Relaxed surfaces of FePd6AlB (P4)

Miller indices refer to the conventional cell with roughly a = 5.6 Å, c = 8.1 Å. A slab's termination, or an adsorbate's site, needn't be the most stable one. Unless it was free, the lattice is the bulk crystal's, which may come from another functional.

A (001) slab (4 Al, 4 B, 4 Fe and 24 Pd atoms, net moment 0.5 μB), relaxed in r2SCAN with the first 18 atoms held:
36
Lattice="5.5833 0 0 0 5.5833 0 0 0 28.56" pbc="T T F"
Al 2.792 0 11.168
Al 0 2.792 11.168
Pd 0 0 11.273
Pd 2.792 2.792 11.308
Pd 1.743 1.105 13.247
Pd 4.479 1.743 13.247
Pd 1.105 3.84 13.247
Pd 3.84 4.479 13.247
B 0 0 13.347
Pd 2.792 2.792 15.213
Pd 0 0 15.371
Fe 2.792 0 15.37
Fe 0 2.792 15.37
B 2.792 2.792 17.253
Pd 1.399 1.318 17.362
Pd 4.265 1.399 17.362
Pd 1.318 4.184 17.362
Pd 4.184 4.265 17.362
Pd 2.792 2.792 7.183
Pd 0 0 7.304
Fe 2.792 0 7.359
Fe 0 2.792 7.359
B 2.792 2.792 9.172
Pd 1.363 1.348 9.28
Pd 4.235 1.363 9.28
Pd 1.348 4.221 9.28
Pd 4.221 4.235 9.28
Al 2.792 0 19.224
Al 0 2.792 19.224
Pd 0 0 19.352
Pd 2.792 2.792 19.398
Pd 1.771 1.033 21.276
Pd 4.55 1.771 21.276
Pd 1.033 3.813 21.276
Pd 3.813 4.55 21.276
B 0 0 21.451

A (001) slab (4 Al, 4 B, 4 Fe and 24 Pd atoms, net moment 0.7 μB), relaxed in r2SCAN with the first 18 atoms held:
36
Lattice="5.5833 0 0 0 5.5833 0 0 0 28.5473" pbc="T T F"
Pd 2.792 2.792 11.185
Pd 0 0 11.344
Fe 2.792 0 11.342
Fe 0 2.792 11.342
B 2.792 2.792 13.226
Pd 1.399 1.318 13.335
Pd 4.265 1.399 13.335
Pd 1.318 4.184 13.335
Pd 4.184 4.265 13.335
Al 2.792 0 15.213
Al 0 2.792 15.213
Pd 0 0 15.318
Pd 2.792 2.792 15.354
Pd 1.743 1.105 17.292
Pd 4.479 1.743 17.292
Pd 1.105 3.84 17.292
Pd 3.84 4.479 17.292
B 0 0 17.392
Pd 0 0 7.214
Pd 2.792 2.792 7.226
Al 2.792 0 7.515
Al 0 2.792 7.515
Pd 1.44 1.433 9.234
Pd 4.15 1.44 9.234
Pd 1.433 4.143 9.234
Pd 4.143 4.15 9.234
B 0 0 9.293
Pd 2.792 2.792 19.255
Pd 0 0 19.39
Fe 2.792 0 19.485
Fe 0 2.792 19.485
Pd 1.375 1.354 21.306
Pd 4.229 1.375 21.306
Pd 1.354 4.208 21.306
Pd 4.208 4.229 21.306
B 2.792 2.792 21.384

A (100) slab (8 Al, 8 B, 8 Fe and 48 Pd atoms), relaxed in r2SCAN with the first 28 atoms held:
72
Lattice="5.5833 0 0 0 16.1455 0 0 0 25.2329" pbc="T T F"
Pd 0 0.002 11.405
Fe 2.792 0 11.405
Al 2.792 3.871 11.405
Pd 0 3.976 11.405
B 0 6.05 11.405
Pd 0 8.074 11.405
Fe 2.792 8.073 11.405
Al 2.792 11.943 11.405
Pd 0 12.049 11.405
B 0 14.123 11.405
Pd 3.84 5.95 12.51
Pd 3.84 14.023 12.51
Pd 4.184 1.993 12.723
Pd 4.184 10.065 12.723
Pd 1.318 1.993 12.804
Pd 1.318 10.065 12.804
Pd 1.105 5.95 13.148
Pd 1.105 14.023 13.148
Fe 0 0 14.197
B 2.792 1.884 14.197
Al 0 3.871 14.197
Pd 2.792 4.012 14.197
Pd 2.792 7.916 14.197
Fe 0 8.073 14.197
B 2.792 9.956 14.197
Al 0 11.943 14.197
Pd 2.792 12.084 14.197
Pd 2.792 15.989 14.197
Pd 4.268 1.985 7.182
Pd 1.32 2.119 7.217
Pd 4.268 10.057 7.182
Pd 1.32 10.192 7.217
Pd 1.018 5.936 7.777
Pd 1.018 14.008 7.777
B 2.806 1.936 8.532
B 2.806 10.009 8.532
Fe 0.064 0.118 8.636
Al 5.552 3.826 8.617
Fe 0.064 8.191 8.636
Al 5.552 11.899 8.617
Pd 2.855 4.05 8.7
Pd 2.793 7.947 8.696
Pd 2.855 12.123 8.7
Pd 2.793 16.02 8.696
Pd 4.525 6.015 9.632
Pd 4.525 14.088 9.632
Pd 4.251 1.971 10.024
Pd 4.251 10.044 10.024
Pd 1.406 1.989 10.071
Pd 1.406 10.062 10.071
Pd 1.793 5.964 10.364
Pd 1.793 14.037 10.364
Pd 4.489 5.94 15.229
Pd 4.489 14.012 15.229
Pd 1.407 1.986 15.726
Pd 4.247 2.037 15.688
Pd 1.407 10.059 15.726
Pd 4.247 10.11 15.688
Pd 1.705 6.004 15.917
Pd 1.705 14.077 15.917
Fe 2.852 0.09 16.784
Al 2.826 3.868 16.768
Fe 2.852 8.163 16.784
Al 2.826 11.941 16.768
Pd 5.572 8.036 16.862
Pd 5.572 16.109 16.862
Pd 0.087 3.995 16.972
Pd 0.087 12.067 16.972
B 5.567 6.017 17.06
B 5.567 14.09 17.06
Pd 3.712 5.937 17.87
Pd 3.712 14.009 17.87

A (201) slab (8 Al, 8 B, 8 Fe and 48 Pd atoms, net moment 0.3 μB), relaxed in r2SCAN with the first 32 atoms held:
72
Lattice="5.5833 0 0 0 17.0836 0 0 0 25.9763" pbc="T T F"
Pd 4.184 7.257 10.775
Pd 4.265 15.775 10.845
Pd 1.318 7.231 10.851
B 0 11.523 10.855
Pd 1.399 15.748 10.921
Pd 2.792 4.744 11.465
Fe 0 4.893 11.516
Pd 0 13.436 11.516
Fe 2.792 13.434 11.516
Pd 4.479 2.544 11.813
Pd 3.84 11.067 11.866
B 2.792 6.672 12.131
Pd 1.743 2.335 12.417
Pd 1.105 10.858 12.47
Al 2.792 0.009 12.781
Pd 0 0.108 12.815
Al 0 8.55 12.781
Pd 2.792 8.684 12.827
Pd 4.184 14.886 13.413
B 0 2.069 13.493
Pd 4.265 6.32 13.483
Pd 1.318 14.86 13.489
Pd 1.399 6.294 13.56
Pd 2.792 12.373 14.103
Pd 0 3.981 14.155
Fe 2.792 3.98 14.154
Fe 0 12.522 14.154
Pd 3.84 1.613 14.504
Pd 4.479 10.173 14.452
B 2.792 14.302 14.77
Pd 1.105 1.404 15.108
Pd 1.743 9.964 15.055
Pd 1.868 4.017 7.372
Pd 5.47 1.895 7.564
Al 2.756 1.668 7.751
Pd 4.192 16.608 8.071
B 0.015 3.844 8.165
Pd 1.298 16.686 8.156
Pd 2.727 14.169 8.927
Pd 0.002 5.697 9.001
Fe 0.038 14.369 9.046
Fe 2.74 5.805 9.106
Pd 3.872 3.462 9.221
Pd 4.427 12.079 9.283
B 2.787 16.121 9.428
Pd 1.745 11.756 9.779
Pd 1.096 3.164 9.855
Al 5.527 0.875 10.017
Pd 5.552 9.534 10.219
Pd 2.814 1.023 10.251
Al 2.678 9.436 10.315
Al 0.013 16.16 15.403
Pd 2.785 16.339 15.412
Al 2.786 7.633 15.454
Pd 5.554 7.735 15.45
Pd 4.191 5.365 16.036
Pd 1.346 5.391 16.097
Pd 4.269 13.986 16.148
B 0.003 9.696 16.188
Pd 1.382 13.939 16.192
Fe 2.842 11.72 16.607
Pd 2.769 2.945 16.671
Pd 0.003 11.657 16.67
Fe 5.57 3.149 16.781
Pd 4.608 0.788 16.935
Pd 3.777 9.326 17.097
B 2.781 4.835 17.482
Pd 1.074 8.911 17.722
Al 5.529 6.657 17.951
Pd 2.913 6.9 17.991
Pd 4.271 4.451 18.744
Pd 1.315 4.625 18.807
